Relaxed structures: RaGa2Br6

In RaGa2Br6, every Ga atom was replaced by Al or In. Each began in the structure of RaGa2Br6, and the atoms and the lattice relaxed within its symmetry.

RaGa2Br6 (R3), relaxed in HSE06+D3(BJ):
{"group": "R3", "cell": {"a": 7.082, "c": 21.94}, "sites": [["Br", "9b", 0.0041, 0.3724, 0.0886], ["Br", "9b", 0.0142, 0.6521, 0.8974], ["Ga", "3a", 0, 0, 0.2716], ["Ga", "3a", 0, 0, 0.3817], ["Ra", "3a", 0, 0, 0.996]]}

RaAl2Br6 (R3), relaxed in rVV10:
{"group": "R3", "cell": {"a": 7.085, "c": 22.401}, "sites": [["Al", "3a", 0, 0, 0.6164], ["Al", "3a", 0, 0, 0.7302], ["Br", "9b", 0.0284, 0.6837, 0.4368], ["Br", "9b", 0.0375, 0.3366, 0.2436], ["Ra", "3a", 0, 0, 0.0046]]}

RaAl2Br6 (R3), relaxed in HSE06+D3(BJ):
{"group": "R3", "cell": {"a": 7.01, "c": 22.333}, "sites": [["Al", "3a", 0, 0, 0.6167], ["Al", "3a", 0, 0, 0.7301], ["Br", "9b", 0.0295, 0.6816, 0.436], ["Br", "9b", 0.0378, 0.3407, 0.2444], ["Ra", "3a", 0, 0, 0.0048]]}

RaIn2Br6 (R3), relaxed in rVV10:
{"group": "R3", "cell": {"a": 7.263, "c": 22.809}, "sites": [["Br", "9b", 0, 0.3186, 0.7599], ["Br", "9b", 0.0132, 0.6668, 0.2268], ["In", "3a", 0, 0, 0.2657], ["In", "3a", 0, 0, 0.3883], ["Ra", "3a", 0, 0, 0.9933]]}

RaIn2Br6 (R3), relaxed in HSE06+D3(BJ):
{"group": "R3", "cell": {"a": 7.184, "c": 22.76}, "sites": [["Br", "9b", 0.0085, 0.6701, 0.2277], ["Br", "9b", 0.0107, 0.3406, 0.4256], ["In", "3a", 0, 0, 0.2667], ["In", "3a", 0, 0, 0.3872], ["Ra", "3a", 0, 0, 0.9935]]}

RaAl2Br6 (R3), held on the lattice of RaGa2Br6, relaxed in r2SCAN+D3(BJ):
{"group": "R3", "cell": {"a": 7.197, "c": 22.264}, "sites": [["Al", "3a", 0, 0, 0.2699], ["Al", "3a", 0, 0, 0.3834], ["Br", "9b", 0.0022, 0.6962, 0.2303], ["Br", "9b", 0.0154, 0.375, 0.089], ["Ra", "3a", 0, 0, 0.9961]]}

RaAl2Br6 (R3), held on the lattice of RaGa2Br6, relaxed in rVV10:
{"group": "R3", "cell": {"a": 7.144, "c": 22.004}, "sites": [["Al", "3a", 0, 0, 0.2692], ["Al", "3a", 0, 0, 0.3843], ["Br", "9b", 0.0036, 0.3729, 0.0902], ["Br", "9b", 0.0144, 0.6521, 0.8958], ["Ra", "3a", 0, 0, 0.9959]]}

RaAl2Br6 (R3), held on the lattice of RaGa2Br6, relaxed in HSE06+D3(BJ):
{"group": "R3", "cell": {"a": 7.081, "c": 21.935}, "sites": [["Al", "3a", 0, 0, 0.6159], ["Al", "3a", 0, 0, 0.7307], ["Br", "9b", 0.0297, 0.6778, 0.4367], ["Br", "9b", 0.0403, 0.3419, 0.2439], ["Ra", "3a", 0, 0, 0.0042]]}
